Relaxed structures: F-43m AlP(110) on Pm-3m TlBr(110)

3 cells of AlP(110) on 3 of TlBr(110), with [1-1-2] along [1-11]; the film is strained by +2.3% and +2.3% in the plane and −1.1% along its normal. The learned potential PET-MAD placed the film on the substrate, for up to three pairs of terminations. DFT then relaxed up to 6 Å on each side of the interface, with the rest of the substrate held and the rest of the film rigid, and the same atoms of each slab alone.

The interface (30 Al, 21 Br, 30 P and 21 Tl atoms), relaxed in r2SCAN+rVV10:
102
Lattice="3.9523 5.5893 0 -7.9045 5.5893 0 0 0 50.4" pbc="T T F"
Br -1.994 2.802 6.73
Br 1.959 2.802 6.73
Tl -3.969 5.584 6.724
Tl -0.016 5.584 6.724
Tl 3.936 5.584 6.724
Br -1.994 8.392 6.73
Tl -0.005 2.798 9.475
Br -5.939 5.594 9.467
Br -1.987 5.594 9.467
Br 1.966 5.594 9.467
Tl -3.958 8.387 9.475
Tl -0.005 8.387 9.475
Tl 0 0 12.347
Br -1.976 2.795 12.347
Br 1.976 2.795 12.347
Tl -3.952 5.589 12.347
Tl 0 5.589 12.347
Br -1.976 8.384 12.347
Tl -3.952 2.795 15.142
Tl 0 2.795 15.142
Br -5.928 5.589 15.142
Br -1.976 5.589 15.142
Br 1.976 5.589 15.142
Tl -3.952 8.384 15.142
Tl 0 0 17.936
Br -1.976 2.795 17.936
Br 1.976 2.795 17.936
Tl -3.952 5.589 17.936
Tl 0 5.589 17.936
Br -1.976 8.384 17.936
Tl -0.001 2.775 20.565
Br -1.999 5.658 20.645
Tl -3.925 2.802 20.703
Br -5.911 5.536 20.676
Br 1.985 5.603 20.721
Tl -3.959 8.381 20.752
Tl 0.621 1.201 23.649
Tl -0.394 4.715 23.566
Tl -1.905 8.496 23.734
Br -2.442 2.095 24.214
Br -3.612 5.803 24.264
Br -4.906 9.583 24.289
P 0.064 5.047 26.363
P -6.51 6.909 26.367
P -1.249 8.786 26.397
Al 1.938 3.616 26.507
Al -4.627 5.492 26.468
Al 0.611 7.331 26.492
Al 0.07 0.859 28.255
P -1.869 2.269 28.255
Al -1.25 4.585 28.253
P -3.188 5.994 28.264
Al -2.583 8.308 28.271
P -4.509 9.725 28.275
Al 2.034 3.655 30.181
P 0.083 5.059 30.172
Al -4.548 5.518 30.174
P -6.502 6.922 30.173
Al 0.726 7.379 30.171
P -1.23 8.784 30.173
Al 0.065 0.86 32.083
P -1.888 2.265 32.083
Al -1.252 4.586 32.083
P -3.206 5.991 32.083
Al -2.569 8.313 32.083
P -4.523 9.717 32.083
Al 2.041 3.655 33.994
P 0.088 5.059 33.993
Al -4.546 5.518 33.994
P -6.499 6.922 33.993
Al 0.724 7.381 33.994
P -1.23 8.786 33.993
Al 0.065 0.86 35.904
P -1.888 2.265 35.904
Al -1.252 4.586 35.904
P -3.206 5.991 35.904
Al -2.569 8.313 35.904
P -4.523 9.717 35.904
Al 2.041 3.655 37.815
P 0.088 5.059 37.814
Al -4.546 5.518 37.815
P -6.499 6.922 37.814
Al 0.724 7.381 37.815
P -1.23 8.786 37.814
Al 0.052 0.854 39.703
P -1.913 2.255 39.735
Al -1.265 4.581 39.703
P -3.231 5.981 39.735
Al -2.583 8.307 39.703
P -4.548 9.707 39.735
P 0.089 5.055 41.63
P -6.499 6.918 41.63
P -1.229 8.781 41.63
Al 2.04 3.649 41.703
Al -4.547 5.512 41.703
Al 0.722 7.375 41.703
Al -0.318 0.724 43.094
Al -1.635 4.45 43.094
Al -2.952 8.176 43.094
P -2.003 2.221 43.676
P -3.32 5.948 43.676
P -4.638 9.674 43.676

The strained slab of F-43m AlP(110) alone (30 Al and 30 P atoms), relaxed in r2SCAN+rVV10:
60
Lattice="3.9523 5.5893 0 -7.9045 5.5893 0 0 0 30.72" pbc="T T F"
P -0.025 5.02 6.631
P -6.611 6.884 6.633
P -1.342 8.746 6.631
Al 1.662 3.523 7.215
Al -4.925 5.386 7.214
Al 0.344 7.248 7.215
Al 0.067 0.86 8.608
Al -1.25 4.586 8.607
Al -2.567 8.312 8.607
P -1.884 2.265 8.679
P -3.201 5.992 8.678
P -4.518 9.718 8.678
Al 2.034 3.656 10.607
P 0.069 5.056 10.575
Al -4.553 5.519 10.607
P -6.518 6.919 10.575
Al 0.717 7.382 10.607
P -1.249 8.782 10.575
Al 0.07 0.865 12.496
P -1.884 2.27 12.495
Al -1.248 4.592 12.496
P -3.201 5.996 12.495
Al -2.565 8.318 12.496
P -4.519 9.722 12.495
Al 2.046 3.66 14.406
P 0.092 5.065 14.406
Al -4.541 5.523 14.406
P -6.495 6.928 14.406
Al 0.728 7.386 14.406
P -1.225 8.791 14.406
Al 0.07 0.865 16.317
P -1.884 2.27 16.316
Al -1.248 4.592 16.317
P -3.201 5.996 16.316
Al -2.565 8.318 16.317
P -4.519 9.722 16.316
Al 2.046 3.66 18.227
P 0.092 5.065 18.227
Al -4.541 5.523 18.227
P -6.495 6.928 18.227
Al 0.728 7.386 18.227
P -1.225 8.791 18.227
Al 0.057 0.86 20.116
P -1.909 2.26 20.148
Al -1.261 4.586 20.116
P -3.226 5.986 20.148
Al -2.578 8.312 20.116
P -4.544 9.713 20.148
P 0.093 5.06 22.043
P -6.494 6.923 22.043
P -1.225 8.786 22.043
Al 2.044 3.654 22.116
Al -4.543 5.517 22.116
Al 0.727 7.38 22.116
Al -0.313 0.729 23.507
Al -1.631 4.455 23.507
Al -2.948 8.181 23.507
P -1.998 2.227 24.089
P -3.316 5.953 24.089
P -4.633 9.679 24.089
